Relaxed structures: amorphous Al78Y12B10 oxynitride with 50% N

A learned potential made each cell by melting and quenching, and DFT then relaxed it at 0 K.

A cell of the glass, with its volume free (Al35B5N27O27Y5), relaxed in r2SCAN+rVV10:
99
Lattice="10.4494 0 0 0 10.4494 0 0 0 10.4494" pbc="T T T"
Al 9.401 0.406 0.14
Al 1.999 1.405 0.052
Al 1.313 4.367 0.25
Y 0.941 8.008 0.324
N 5.168 9.056 0.292
N 7.858 6.91 0.531
N 5.794 1.005 0.626
O 7.397 3.645 0.636
Al 4.307 5.724 0.744
O 0.527 0.885 1.027
N 3.289 2.592 0.967
B 5.85 10.059 1.01
O 2.521 9.455 1.223
Al 7.191 5.25 1.346
N 8.513 0.512 1.795
Al 7.49 2.175 1.756
O 5.496 5.09 1.803
O 3.201 6.498 1.93
Al 4.76 1.796 1.97
N 1.189 4.375 2.113
Al 8.884 7.113 2.104
O 6.584 9.558 2.145
B 7.965 9.764 2.328
N 0.3 7.234 2.384
Al 10.007 1.311 2.627
O 9.06 2.794 2.553
Al 2.358 2.895 2.707
N 8.386 5.449 2.749
Al 9.886 4.301 2.807
O 6.121 2.529 2.861
Al 1.647 6.072 2.892
Al 3.065 9.835 2.883
N 8.632 8.729 3.045
N 3.566 1.138 3.23
O 0.992 2.012 3.505
Al 4.013 7.056 3.474
O 4.316 8.761 3.499
Al 10.4 8.565 3.666
N 1.581 9.498 3.938
O 5.523 6.441 4.043
O 3.107 3.528 4.252
Y 5.569 4.247 4.343
Y 6.48 8.399 4.357
O 9.827 0.521 4.516
O 10.183 4.771 4.532
Al 1.159 0.644 4.646
Al 8.54 5.539 4.58
N 2.564 6.621 4.561
Al 3.664 1.896 4.923
O 8.156 7.078 5.261
Al 1.921 8.266 5.319
O 7.551 4.378 5.394
O 0.142 7.976 5.384
O 7.014 10.292 5.456
Al 8.716 0.327 5.842
Y 1.08 3.703 5.846
O 2.159 1.376 5.963
N 5.036 2.267 5.986
Al 3.206 5.837 6.174
Al 6.35 1.195 6.384
O 8.033 1.839 6.413
N 4.728 4.917 6.399
Al 9.243 7.726 6.489
O 6.026 8.153 6.507
Al 8.176 3.55 6.827
N 2.53 9.038 6.874
N 1.733 5.307 7.213
N 8.841 9.479 7.179
Al 5.099 3.474 7.437
N 9.918 3.656 7.459
Y 6.104 6.24 7.546
O 3.704 6.967 7.493
Al 6.889 9.302 7.488
Al 2.082 0.201 7.628
N 9.122 6.598 7.895
B 2.979 8.121 7.851
O 6.008 0.375 7.985
N 0.306 0.532 8.008
N 6.856 3.871 8.049
Al -0.001 5.361 8.113
B 9.799 9.894 8.269
Al 10.206 2.232 8.618
Al 2.418 6.072 8.804
O 7.031 8.21 8.871
N 4.466 2.863 9.095
N 3.083 0.42 9.261
Al 4.911 1.053 9.335
Al 8.654 7.595 9.349
N 2.625 7.944 9.267
Al 7.508 3.022 9.478
N 8.747 1.762 9.595
N 9.696 9.211 9.626
O 1.112 2.826 9.754
N 0.765 5.831 9.786
O 5.259 6.326 9.84
B 3.729 3.321 10.164
O 3.153 4.727 10.168
Al 3.469 9.278 10.195
Al 6.244 7.685 10.354

A cell of the glass, with its volume free (Al35B4N27O27Y6), relaxed in r2SCAN+rVV10:
99
Lattice="10.5365 0 0 0 10.5365 0 0 0 10.5365" pbc="T T T"
N 6.446 5.485 0.142
Al 5.613 7.277 0.06
Al 1.877 8.427 0.051
N 4.512 2.645 0.26
B 5.57 1.65 0.354
Al 10.409 3.076 0.432
N 0.679 1.33 0.497
O 3.417 5.173 0.761
Al 10.233 10.356 0.839
Al 7.717 1.819 0.88
N 8.682 3.35 0.949
Al 5.003 4.41 0.865
O 8.52 0.251 1.167
Al 8.19 5.151 1.214
Al 6.901 9.766 1.259
O 1.128 3.865 1.369
N 5.987 0.888 1.52
N 9.611 6.435 1.537
O 4.866 7.748 1.517
Y 2.523 2.229 1.748
N 1.956 8.087 1.903
Y 1.234 5.759 2.274
O 10.464 9.934 2.531
N 5.022 4.179 2.695
Al 3.635 7.791 2.698
O 6.966 8.986 2.821
O 7.566 5.377 2.865
B 4.212 5.14 3.099
O 3.882 1.458 3.314
Al 1.019 8.852 3.309
Al 5.684 1.193 3.41
Y 8.409 7.383 3.431
Al 6.635 4.068 3.539
N 3.36 6.064 3.508
Y 9.407 1.163 3.564
O 1.034 2.122 3.704
N 7.206 2.289 3.655
N 3.942 8.667 4.246
Al 5.759 8.869 4.266
O 0.008 7.723 4.426
N 1.081 5.092 4.511
Al 0.56 3.39 4.9
O 6.568 7.439 4.892
O 1.457 9.654 4.887
N 5.993 0.01 5.003
Y 2.592 1.271 5.055
O 9.429 2.988 5.123
Al 2.659 5.878 5.201
N 9.125 10.221 5.152
Al 7.71 2.871 5.414
N 6.558 4.361 5.388
Al 10.475 6.1 5.497
O 8.773 6.269 5.466
Al 10.439 9.18 5.747
Al 7.095 6.054 5.826
Al 3.017 8.829 5.789
Al 7.64 0.051 6.043
O 4.336 2.369 6.003
O 1.545 2.902 6.307
O 4.023 5.415 6.305
O 2.033 7.245 6.271
Al 5.394 1.024 6.421
Al 5.079 3.918 6.398
O 2.991 10.402 6.639
N 7.14 1.738 6.732
N 0.277 5.397 7.249
O 4.153 8.267 7.278
Al 4.818 6.623 7.423
N 10.408 8.482 7.542
N 6.612 6.399 7.585
O 7.417 9.775 7.62
Al 1.343 3.916 7.725
Al 0.977 7.002 7.841
O 5.033 0.417 8.1
N 5.43 3.695 8.22
Al 3.302 0.102 8.316
O 0.381 0.189 8.331
Al 6.95 2.564 8.325
O 8.007 3.993 8.415
Y 8.098 7.908 8.359
Al 9.607 4.673 8.516
B 0.083 9.435 8.649
O 2.789 4.349 8.68
B 3.778 8.191 8.69
O 2.689 1.689 8.82
Al 6.613 5.044 8.863
Al 6.45 10.326 9.009
Al 3.936 3.006 9.061
N 0.184 3.281 9.063
Al 0.912 1.578 9.219
N 4.262 6.903 9.205
O 9.135 6.195 9.345
N 3.043 9.188 9.369
N 1.39 6.781 9.706
N 6.717 1.497 9.828
Al 2.894 5.755 9.775
N 6.691 8.836 10.145
N 10.492 8.985 10.103
Al 10.192 7.06 10.481

A cell of the glass, with its volume free (Al35B5N27O27Y5), relaxed in r2SCAN+rVV10:
99
Lattice="10.4545 0 0 0 10.4545 0 0 0 10.4545" pbc="T T T"
N 0.929 2.526 0.136
O 2.636 9.036 0.408
O 5.898 9.657 0.432
O 6.854 6.848 0.524
Al 9.644 9.556 0.548
N 4.054 1.542 0.681
O 0.956 5.373 0.722
N 3.989 6.478 0.764
O 10.276 7.799 0.782
Al 7.183 8.553 0.935
N 8.88 0.992 1.001
Al 3.905 3.388 0.977
O 5.563 4.149 1.008
Y 2.025 0.676 1.169
Al 5.172 0.355 1.525
Y 7.517 2.874 1.451
Al 5.742 5.884 1.521
Al 0.736 3.654 1.554
Al 2.422 5.808 1.606
Al 3.504 8.095 1.602
O 9.455 4.009 1.9
N 2.545 4.078 2.268
O 0.083 9.757 2.381
Al 0.409 7.943 2.462
O 4.341 9.413 2.506
Al 9.644 0.923 2.663
N 6.183 1.41 2.691
N 7.722 8.551 2.67
O 0.715 1.935 2.8
N 2.157 7.323 2.799
O 7.063 5.062 2.856
Al 8.84 5.157 3.043
O 5.402 6.872 3.099
N 9.648 6.926 3.487
B 8.397 7.73 3.634
B 7.087 1.528 3.834
N 8.477 1.741 3.848
O 4.802 3.73 3.795
Al 6.268 8.316 3.804
N 3.256 1.123 3.949
Al 4.864 1.992 3.915
Al 3.143 4.309 3.973
Al 5.567 5.346 4.123
Al 3.911 9.91 4.21
Al 1.634 1.883 4.327
O 5.727 9.828 4.644
N 9.212 4.545 4.731
O 3.757 5.773 4.731
Al 2.666 7.228 4.73
N 7.588 7.526 4.91
O 2.201 3.463 5.131
Al 10.284 6.007 5.111
N 6.271 1.674 5.168
Al 9.232 2.727 5.283
N 3.378 8.731 5.401
B 6.46 0.216 5.587
Al 7.897 5.775 5.641
N 0.357 1.813 5.722
N 6.284 5.024 5.769
N 1.308 6.68 5.908
Al 6.497 3.18 6.294
Al 8.057 8.502 6.462
N 7.295 10.147 6.548
Al 1.412 3.022 6.648
N 9.234 6.279 6.752
O 9.746 9.004 6.803
N 8.253 3.187 7.008
Al 4.979 5.124 7.087
Al 3.732 9.254 7.117
O 4.982 3.372 7.185
Al 0.091 7.528 7.174
Y 0.467 0.301 7.467
Al 1.78 5.883 7.56
O 4.632 0.213 7.717
O 3.479 5.792 7.747
N 0.814 4.311 7.814
Al 9.414 4.715 7.84
O 2.161 9.39 7.887
O 2.166 2.066 7.957
O 7.2 7.713 8.022
O 4.874 8.172 7.968
B 8.119 2.204 8.098
B 5.837 7.28 8.137
O 9.317 1.637 8.527
N 5.778 5.917 8.638
O 6.934 1.866 8.738
Y 6.598 10.026 8.677
Y 4.343 2.038 8.76
N 0.96 7.126 8.775
Al 1.72 3.386 9.223
Al 7.461 6.302 9.392
N 8.95 5.355 9.495
Al 4.098 5.625 9.538
Al 1.583 8.803 9.463
N 3.357 3.984 9.762
N 0.467 10.256 9.841
Al 10.029 1.427 10.126
Al 10.368 6.355 10.144
O 8.248 8.995 10.072

A cell of the glass, with its volume free (Al35B4N27O27Y6), relaxed in r2SCAN+rVV10:
99
Lattice="10.4991 0 0 0 10.4991 0 0 0 10.4991" pbc="T T T"
O 0.838 1.25 0.062
N 7.417 0.778 0.174
Al 4.02 9.106 0.443
Al 4.116 3.348 0.618
N 3.122 7.495 0.686
N 2.14 3.321 0.845
Al 6.551 5.767 0.852
Al 3.961 5.874 0.991
Al 5.789 0.968 1.113
B 1.542 2.027 1.08
O 2.68 9.94 1.149
Al 0.992 10.344 1.307
N 9.95 5.134 1.372
Al 8.639 0.602 1.528
N 5.255 4.585 1.52
N 7.25 7.27 1.627
O 5.318 9.788 1.553
N 9.836 9.749 1.785
O 9.224 2.126 2.138
Al 1.181 4.586 2.064
Y 9.555 7.344 2.142
N 1.569 1.329 2.324
Al 9.182 3.892 2.478
N 2.692 5.614 2.511
Al 2.673 7.519 2.504
N 5.485 1.938 2.659
O 7.68 0.044 3.018
Y 3.529 0.305 3.135
Al 5.782 3.775 3.117
O 1.239 8.233 3.171
Y 6.448 8.469 3.32
Al 0.204 1.884 3.363
N 0.286 3.687 3.427
O 7.666 4.095 3.485
O 3.999 8.335 3.451
Al 9.313 9.833 3.675
Al 6.505 1.051 3.91
Al 3.247 5.081 4.244
N 8.655 8.223 4.157
N 10.242 6.285 4.395
N 10.211 0.616 4.614
N 4.93 4.435 4.586
O 5.461 10.325 4.605
Al 1.149 7.464 4.806
B 9.111 7.052 4.876
Al 0.312 4.589 5.006
O 7.261 1.982 5.13
N 2.82 0.657 5.222
Al 7.981 3.595 5.202
N 2.821 6.624 5.233
Al 4.145 7.847 5.194
O 5.862 7.502 5.318
O 2.08 4.182 5.381
Al 1.15 10.443 5.752
Al 4.402 0.091 6.018
N 9.627 3.41 6.015
O 8.475 6.635 6.068
Al 9.652 1.468 6.231
N 0.979 8.633 6.21
Al 5.404 4.72 6.322
O 6.924 3.797 6.636
O 3.886 8.982 6.567
Y 2.788 2.426 6.715
Al 6.923 7.247 6.708
Al 2.484 5.631 6.79
O 0.679 5.653 6.9
N 8.184 0.634 7.076
N 0.63 1.007 7.149
Al 6.792 1.915 7.055
N 5.075 1.299 7.222
O 3.901 4.52 7.287
Al 2.38 8.455 7.449
B 7.915 9.882 7.378
Al 10.377 4.181 7.548
N 6.151 5.881 7.706
Y 9.964 7.521 7.801
N 7.665 8.617 7.764
N 3.04 6.845 8.17
N 1.206 3.324 8.432
O 9.152 5.062 8.432
Al 7.393 4.546 8.48
O 2.821 1.054 8.645
Al 4.561 5.939 8.681
Al 1.144 1.487 8.789
N 7.268 2.682 8.812
Al 4.485 0.789 8.9
O 1.263 8.588 8.919
O 4.883 9.656 9.506
B 7.437 1.775 9.736
Al 2.047 7.222 9.705
Al 1.858 4.303 9.756
O 0.948 5.834 9.863
O 3.646 4.766 9.952
O 9.134 7.381 9.953
Y 7.056 8.39 10.101
Al 9.404 5.61 10.178
O 5.39 6.634 10.221
O 7.639 4.995 10.256
O 4.736 1.826 10.434

A cell of the glass, with its volume free (Al35B5N27O27Y5), relaxed in r2SCAN+rVV10:
99
Lattice="10.41 0 0 0 10.41 0 0 0 10.41" pbc="T T T"
N 6.998 2.531 0.175
B 9.303 5.611 0.209
N 9.671 2.176 0.356
B 8.484 2.935 0.401
N 3.243 5.811 0.474
N 8.564 6.782 0.646
N 8.578 4.408 0.656
Al 0.869 2.936 0.791
Y 5.544 10.16 1.031
Al 1.43 5.967 1.064
O 8.844 9.589 1.063
Al 9.844 8.059 1.299
O 6.11 5.085 1.396
O 4.455 8.347 1.351
Al 3.483 1.818 1.764
Al 6.352 3.213 1.804
O 1.013 4.441 1.815
Al 4.35 5.02 1.828
Al 7.759 5.65 1.901
N 0.941 7.31 2.208
N 1.663 2.005 2.251
N 4.547 3.231 2.407
O 4.086 0.397 2.627
Al 8.446 10.031 2.729
O 6.726 10.368 2.896
Y 3.103 8.191 3.034
O 3.968 6.058 3.13
O 9.477 0.989 3.328
Al 1.275 3.539 3.284
Al 0.869 0.789 3.4
N 7.161 3.09 3.408
N 8.909 8.414 3.438
O 8.021 6.129 3.512
Al 0.24 7.972 3.821
Al 5.274 0.11 3.916
N 1.345 9.503 3.916
B 8.035 7.419 4.038
Al 8.678 2.413 4.134
Al 5.479 3.032 4.201
O 10.119 3.66 4.186
O 4.69 8.964 4.408
O 2.394 4.075 4.524
Al 3.648 5.418 4.693
O 1.36 1.545 5.143
N 5.258 1.429 5.177
O 10.376 6.75 5.219
N 7.24 7.521 5.258
O 4.894 4.301 5.357
Al 10.194 4.967 5.436
N 2.997 6.93 5.502
Al 1.489 10.161 5.636
N 8.407 1.739 5.889
Al 3.957 8.449 5.904
Al 1.985 3.054 6.022
B 6.704 8.552 6.083
O 8.597 4.781 6.191
O 7.3 9.83 6.203
Al 6.603 1.253 6.497
Al 7.624 6.236 6.483
Al 8.972 0.099 6.591
Al 4.071 1.034 6.617
N 0.047 9.477 6.552
N 3.033 9.911 6.603
N 1.017 4.5 6.762
Al 10.162 7.7 6.769
Al 2.178 6.066 6.925
Al 8.316 3.204 6.954
N 5.535 8.267 6.98
N 3.304 2.575 7.234
Al 4.853 3.99 7.194
O 6.589 3.03 7.367
O 6.321 5.517 7.406
O 8.635 7.238 7.607
N 3.669 5.467 7.803
N 5.429 0.796 7.919
Al 5.06 6.687 7.869
N 1.082 7.125 7.912
O 9.514 3.116 8.262
O 8.803 0.327 8.376
Al 5.196 9.459 8.383
Y 1.736 9.274 8.549
Al 0.507 4.247 8.558
O 1.177 0.992 8.853
Al 2.685 1.977 9.004
Al 9.878 1.484 9.12
O 3.782 8.484 9.063
O 4.905 3.734 9.195
B 0.464 7.04 9.228
Al 5.519 2.01 9.387
Al 3.324 4.654 9.427
Y 8.385 8.741 9.431
Y 6.817 4.862 9.582
O 5.601 6.655 9.565
N 1.857 3.496 9.652
O 6.351 9.308 9.683
N 0.143 5.683 9.82
N 0.245 8.24 9.959
N 3.969 1.375 10.348
Al 4.225 7.35 10.388

A cell of the glass, with its volume free (Al36B4N27O27Y5), relaxed in r2SCAN+rVV10:
99
Lattice="10.4303 0 0 0 10.4303 0 0 0 10.4303" pbc="T T T"
Al 1.423 8.359 0.03
Al 6.28 0.257 0.132
Al 0.528 0.657 0.135
Al 5.779 3.279 0.123
Al 7.76 5.83 0.06
N 7.29 2.004 0.312
N 4.214 7.386 0.433
Al 0.283 5.164 0.499
Al 3.587 1.741 0.657
N 8.974 4.585 0.663
O 7.291 9.28 0.7
Al 5.293 5.973 0.85
N 4.953 0.591 1.381
Al 2.765 6.487 1.503
O 9.181 7.715 1.459
O 3.923 5.097 1.626
B 7.194 2.533 1.708
O 1.894 8.734 1.719
N 6.887 6.356 1.78
O 0.252 0.758 1.905
Y 4.101 9.065 1.897
N 5.921 3.212 2.001
Al 7.514 8.092 1.999
O 1.101 5.905 2.305
O 3.274 2.254 2.39
Al 7.94 4.82 2.618
Al 5.019 1.769 2.745
N 8.211 2.658 2.72
Al 10.064 7.008 2.758
Al 9.873 1.979 2.87
O 3.484 7.07 3.129
O 0.64 3.211 3.26
O 9.423 5.468 3.421
O 7.049 8.895 3.584
Y 1.119 9.903 3.628
Y 4.676 5.107 3.694
Al 2.261 2.603 3.772
Al 0.782 4.905 3.776
N 9.997 8.203 4.133
O 3.797 9.578 4.057
N 6.886 4.641 4.211
Al 7.119 2.815 4.273
O 9.875 1.025 4.381
N 5.744 1.475 4.394
O 2.626 4.25 4.355
Al 3.467 7.912 4.666
Al 8.331 8.468 4.849
Al 6.429 10.253 4.803
N 2.21 1.194 4.902
B 8.825 1.076 5.262
O 0.886 5.86 5.279
O 1.993 8.417 5.438
O 4.581 6.782 5.453
Al 3.825 0.308 5.563
Al 0.489 7.543 5.591
N 8.179 10.236 5.595
Al 7.472 5.394 5.733
N 8.33 2.393 5.779
N 7.483 7.249 6.068
N 5.377 9.593 6.185
Al 5.716 7.78 6.414
Al 1.491 1.345 6.634
Y 2.106 4.628 6.63
O 9.04 5.218 6.744
O 3.942 3.649 6.943
O 6.508 4.43 6.896
Al 9.457 3.479 6.951
N 10.044 8.072 7.144
O 0.315 0.106 7.16
Al 7.082 2.789 7.189
Al 9.052 9.845 7.205
N 0.738 2.941 7.322
N 3.152 0.887 7.35
Al 8.717 6.873 7.515
O 5.905 1.618 7.591
Al 6.13 10.24 7.828
Al 4.236 2.248 7.935
O 5.28 7.335 8.05
Al 0.844 9.079 8.128
Y 4.921 5.191 8.217
O 8.368 3.14 8.333
O 2.762 5.89 8.309
N 7.807 9.853 8.491
Al 3.237 -0.001 8.943
B 0.688 3.11 8.882
N 2.48 8.762 8.895
Al 4.274 8.176 9.224
B 1.83 5.637 9.287
O 8.349 7.048 9.277
N 5.011 9.949 9.283
N 1.059 4.408 9.392
N 4.264 2.736 9.701
N 0.034 2.195 9.777
N 10.423 9.398 9.848
Al 8.595 8.86 9.87
N 6.192 4.976 9.989
Al 8.795 2.917 10.053
O 2.353 0.69 10.38
N 1.473 6.518 10.4
